Relaxed surfaces of BaAl2Ge2 (Pnma)

Miller indices refer to the conventional cell with roughly a = 10.2 Å, b = 4.3 Å, c = 11.0 Å. A slab's termination, or an adsorbate's site, needn't be the most stable one. Unless it was free, the lattice is the bulk crystal's, which may come from another functional.

A (013) slab (32 Al, 16 Ba and 32 Ge atoms), relaxed in r2SCAN+rVV10:
80
Lattice="10.2142 0 0 0 16.8362 0 0 0 26.2896" pbc="T T F"
Ge 1.452 0.535 7.731
Ge 3.655 8.953 7.731
Al 3.906 0.253 8.275
Ge 0.202 6.392 8.322
Al 1.201 8.671 8.275
Ge 4.905 14.811 8.322
Ba 2.487 3.647 8.352
Ba 2.62 12.065 8.352
Al 4.616 7.089 8.994
Al 0.491 15.507 8.994
Al 10.03 1.413 9.418
Ba 7.609 4.7 9.425
Al 5.291 9.831 9.418
Ba 7.713 13.118 9.425
Ge 5.301 1.933 9.521
Ge 10.021 10.351 9.521
Ge 6.755 7.892 9.93
Ge 8.567 16.31 9.93
Al 9.324 7.918 10.024
Al 5.998 16.336 10.024
Al 1.012 5.718 10.642
Al 4.095 14.136 10.642
Ge 3.591 5.643 10.742
Ge 1.516 14.061 10.742
Ge 0.306 3.259 11.093
Ge 4.801 11.677 11.093
Ba 2.617 0.406 11.378
Ba 2.49 8.824 11.378
Al 4.647 3.448 11.45
Al 0.46 11.866 11.45
Al 5.549 6.843 11.95
Al 9.772 15.261 11.95
Ba 7.589 1.52 12.294
Ba 7.732 9.938 12.294
Ge 9.981 7.104 12.428
Ge 5.34 15.523 12.428
Ge 6.612 4.637 12.674
Ge 8.709 13.055 12.674
Al 9.216 4.696 12.794
Al 6.105 13.114 12.794
Al 0.998 2.44 13.495
Al 4.109 10.858 13.495
Ge 3.602 2.499 13.615
Ge 1.505 10.917 13.615
Ge 0.233 0.032 13.862
Ge 4.874 8.45 13.862
Ba 2.625 5.616 13.996
Ba 2.482 14.034 13.996
Al 4.665 0.293 14.34
Al 0.442 8.711 14.34
Al 5.567 3.688 14.839
Al 9.754 12.106 14.839
Ba 7.597 6.73 14.911
Ba 7.724 15.148 14.911
Ge 9.908 3.877 15.197
Ge 5.413 12.295 15.197
Ge 6.623 1.493 15.547
Ge 8.698 9.911 15.547
Al 9.202 1.418 15.648
Al 6.119 9.836 15.648
Al 4.216 7.636 16.266
Al 0.891 16.054 16.266
Ge 1.647 7.663 16.36
Ge 3.46 16.081 16.36
Ge 4.914 5.203 16.769
Ge 0.193 13.621 16.769
Ba 2.606 2.436 16.865
Al 0.184 5.723 16.872
Ba 2.501 10.854 16.865
Al 4.923 14.141 16.872
Al 5.598 0.047 17.295
Al 9.723 8.465 17.295
Ba 7.727 3.489 17.937
Ba 7.594 11.907 17.937
Ge 10.012 0.744 17.968
Al 6.308 6.883 18.014
Ge 5.309 9.162 17.968
Al 9.013 15.301 18.014
Ge 8.762 6.601 18.559
Ge 6.559 15.019 18.559

A (211) slab (32 Al, 16 Ba and 32 Ge atoms), relaxed in r2SCAN+rVV10 with the first 34 atoms held:
80
Lattice="11.7596 0 0 -3.0861 12.9379 0 0 0 27.7174" pbc="T T F"
Ge 7.449 1.112 11.571
Al 0.036 10.511 12.192
Ge 6.332 10.464 12.434
Ba 1.407 7.101 12.624
Ba 7.287 7.069 12.649
Al 4.242 8.971 12.565
Al 7.459 3.372 12.713
Ge 1.995 3.618 12.726
Ge -1.569 8.603 12.885
Ge -1.517 12.398 12.855
Ge 9.765 4.445 13.014
Al 4.301 4.692 13.027
Ba 4.472 0.995 13.091
Ba 10.352 0.963 13.116
Al 4.432 12.031 13.175
Ge 2.342 10.538 13.306
Al 8.638 10.49 13.548
Ge 4.31 6.951 14.169
Al 0.095 3.95 14.427
Al 10.122 6.551 14.447
Ge 5.906 3.549 14.705
Al 1.579 0.011 15.326
Ge 4.789 12.901 15.568
Al 2.699 11.408 15.7
Al 5.916 5.809 15.848
Ba -0.136 9.538 15.759
Ba 5.744 9.506 15.783
Ge 0.452 6.055 15.861
Ge 0.026 1.898 15.989
Ge 8.647 11.04 16.02
Ge 8.221 6.882 16.148
Ba 2.929 3.432 16.226
Al 2.758 7.129 16.161
Ba 8.809 3.4 16.25
Ge 7.372 1.67 7.601
Ge 5.584 12.55 7.658
Al 1.372 1.34 8.513
Al -0.3 12.251 8.892
Ba 8.789 4.671 9.109
Ge 7.746 8.053 9.213
Al 1.392 8.078 9.29
Ge 3.746 1.442 9.492
Ba 2.85 4.606 9.512
Al 8.954 1.084 9.635
Ge -0.112 6.214 9.649
Al 5.8 6.655 9.649
Ge -0.115 9.98 9.66
Ba 8.366 11.412 9.729
Al 6.119 2.285 9.798
Ba 3.034 11.51 9.796
Ge -0.499 2.156 9.888
Ge 3.763 8.048 10.119
Al 5.857 9.405 10.142
Al -1.686 8.073 10.361
Ge 5.884 4.528 10.97
Al 1.628 1.479 11.27
Al -0.112 4.232 11.305
Al 5.963 1.492 16.33
Ge 3.88 -0.001 16.391
Al 10.172 0.035 16.728
Ge 2.771 9.356 17.454
Al -1.435 6.503 17.564
Al 8.601 8.957 17.668
Ge 4.345 5.948 17.905
Al 0.003 2.521 18.513
Al 4.696 8.319 18.72
Al 4.17 0.727 18.823
Ge 6.276 2.308 18.814
Al 0.97 10.529 18.83
Ge -0.933 8.708 18.951
Ba 4.383 11.976 19.02
Ge 10.162 0.687 19.221
Ge 10.268 4.485 19.217
Al 4.311 3.745 19.258
Ge 6.727 9.499 19.282
Ba -2.15 11.858 19.285
Ba 1.335 6.107 19.36
Ba 7.336 6.066 19.406
Al 8.703 2.588 19.481
Ge 2.351 2.357 19.565

A (301) slab (32 Al, 16 Ba and 32 Ge atoms), relaxed in r2SCAN+rVV10:
80
Lattice="4.2598 0 0 0 34.4328 0 0 0 28.7542" pbc="T T F"
Al 3.195 9.397 8.576
Ba 3.195 21.889 8.585
Ge 1.065 10.696 8.698
Ge 3.195 32.274 8.932
Al 1.065 13.162 9.028
Ba 3.195 1.615 9.138
Al 3.195 25.339 9.082
Ge 1.065 3.977 9.287
Ge 3.195 14.371 9.345
Ge 3.195 27.725 9.316
Al 1.065 33.362 9.517
Ba 1.065 16.785 9.918
Ge 1.065 19.965 9.929
Ge 1.065 24.157 9.872
Al 3.195 5.022 10.16
Ge 3.195 7.531 10.164
Al 1.065 26.714 10.386
Al 1.065 8.873 10.587
Ba 1.065 30.074 10.607
Al 3.195 19.547 11.322
Al 1.065 22.081 11.423
Al 3.195 33.117 11.411
Ba 3.195 11.561 11.535
Al 1.065 2.904 11.656
Ge 1.065 0.236 11.781
Al 3.195 14.874 11.914
Ge 3.195 3.894 12.563
Ge 3.195 17.371 12.611
Ge 3.195 21.72 12.744
Ba 3.195 25.023 12.688
Ge 1.065 27.538 12.828
Ba 1.065 6.366 12.864
Ge 1.065 9.629 13.057
Ge 1.065 13.968 13.056
Ge 3.195 31.317 13.27
Al 3.195 28.748 13.49
Al 1.065 32.716 13.577
Al 1.065 16.443 13.69
Ba 3.195 1.182 14.346
Al 3.195 9.118 14.331
Al 1.065 11.817 14.424
Ba 1.065 19.753 14.408
Al 3.195 4.492 15.064
Al 3.195 22.652 15.177
Al 1.065 26.62 15.265
Ge 1.065 24.051 15.484
Ge 3.195 6.968 15.698
Ge 3.195 11.306 15.697
Ba 3.195 14.57 15.89
Ge 3.195 27.831 15.926
Ge 1.065 33.648 16.01
Ge 1.065 3.565 16.144
Ba 1.065 30.345 16.066
Ge 1.065 17.041 16.191
Al 1.065 6.061 16.84
Ge 3.195 20.7 16.973
Al 3.195 18.032 17.099
Ba 1.065 9.374 17.219
Al 1.065 22.251 17.343
Al 3.195 33.287 17.331
Al 1.065 1.388 17.432
Ba 3.195 25.294 18.147
Al 3.195 12.062 18.167
Al 3.195 28.654 18.368
Ge 1.065 13.404 18.59
Al 1.065 15.913 18.594
Ge 3.195 0.971 18.825
Ba 3.195 4.15 18.836
Ge 3.195 31.211 18.882
Al 3.195 22.006 19.237
Ge 1.065 6.564 19.409
Ge 1.065 27.644 19.438
Ge 3.195 16.958 19.467
Ba 1.065 19.32 19.617
Al 3.195 7.773 19.726
Al 1.065 30.029 19.672
Ge 1.065 23.094 19.822
Ge 3.195 10.24 20.056
Al 1.065 11.538 20.178
Ba 1.065 33.479 20.169

A (101) slab (16 Al, 8 Ba and 16 Ge atoms), relaxed in r2SCAN+rVV10 with the first 16 atoms held:
40
Lattice="4.2598 0 0 0 14.9824 0 0 0 29.7645" pbc="T T F"
Ge 1.065 13.631 12.186
Al 1.065 1.226 12.426
Ba 3.195 4.356 12.446
Ba 1.065 10.626 13.53
Al 3.195 13.757 13.55
Ge 3.195 1.351 13.789
Al 1.065 6.844 14.171
Ge 3.195 8.195 14.392
Ge 1.065 4.582 15.373
Al 3.195 3.163 15.626
Ge 3.195 12.399 15.721
Ba 1.065 0.32 16.153
Al 3.195 9.9 16.329
Al 1.065 12.046 17.119
Ba 3.195 6.644 17.295
Ge 1.065 9.547 17.727
Ge 1.065 12.671 7.926
Ge 3.195 5.677 8.284
Al 3.195 11.443 8.354
Ba 1.065 8.46 8.739
Al 3.195 3.358 8.985
Al 1.065 5.125 9.653
Ba 3.195 14.796 9.738
Ge 1.065 2.527 10.158
Al 1.065 11.81 10.354
Ge 3.195 10.338 10.67
Ge 1.065 6.753 11.611
Al 3.195 8.104 11.828
Al 1.065 3.817 17.841
Ge 3.195 2.392 18.127
Ge 1.065 13.74 19.007
Al 3.195 0.131 19.405
Ge 1.065 5.64 19.699
Ba 3.195 11.335 19.89
Al 1.065 8.298 20.044
Al 3.195 6.367 20.824
Ba 1.065 2.724 21.027
Al 1.065 14.283 21.432
Ge 3.195 8.662 21.543
Ge 3.195 0.418 22.049

A (011) slab (24 Al, 12 Ba and 24 Ge atoms), relaxed in r2SCAN+rVV10:
60
Lattice="10.2142 0 0 0 11.7596 0 0 0 28.303" pbc="T T F"
Ba 2.634 2.887 8.094
Ba 2.473 8.767 8.094
Ge 3.678 5.828 8.871
Ge 1.429 11.707 8.871
Al 3.911 0.017 9.363
Al 1.196 5.896 9.363
Ge 5.303 1.959 9.808
Ge 10.018 7.839 9.808
Al 10.02 1.498 9.874
Al 5.302 7.377 9.874
Ge 0.291 3.869 10.505
Ge 4.816 9.749 10.505
Al 4.684 4.292 10.673
Al 0.423 10.172 10.673
Al 6.103 0.073 11.282
Ge 6.623 5.862 11.28
Al 9.218 5.952 11.282
Ge 8.699 11.742 11.28
Ba 2.539 1.438 12.115
Ba 2.568 7.318 12.115
Ba 7.632 2.937 12.293
Ba 7.689 8.817 12.293
Al 1.031 4.267 13.008
Ge 3.62 4.332 13.025
Al 4.077 10.147 13.008
Ge 1.487 10.212 13.025
Al 9.795 0.052 13.611
Al 5.526 5.931 13.611
Ge 5.364 0.426 13.767
Ge 9.957 6.306 13.767
Ge 0.257 2.368 14.536
Ge 4.85 8.248 14.536
Al 4.688 2.742 14.692
Al 0.419 8.622 14.692
Ge 6.594 4.341 15.278
Al 9.184 4.406 15.295
Ge 8.727 10.221 15.278
Al 6.138 10.286 15.295
Ba 2.582 5.736 16.01
Ba 2.525 11.616 16.01
Ba 7.646 1.356 16.188
Ba 7.675 7.235 16.188
Al 0.996 2.721 17.021
Ge 3.592 2.811 17.023
Al 4.111 8.601 17.021
Ge 1.516 8.691 17.023
Al 5.53 4.381 17.63
Al 9.791 10.261 17.63
Ge 9.923 4.805 17.798
Ge 5.398 10.685 17.798
Al 4.913 1.296 18.429
Al 0.194 7.176 18.429
Ge 0.196 0.835 18.495
Ge 4.911 6.715 18.495
Al 9.018 2.777 18.94
Al 6.303 8.657 18.94
Ge 6.536 2.846 19.433
Ge 8.785 8.726 19.433
Ba 7.58 5.786 20.209
Ba 7.742 11.666 20.209
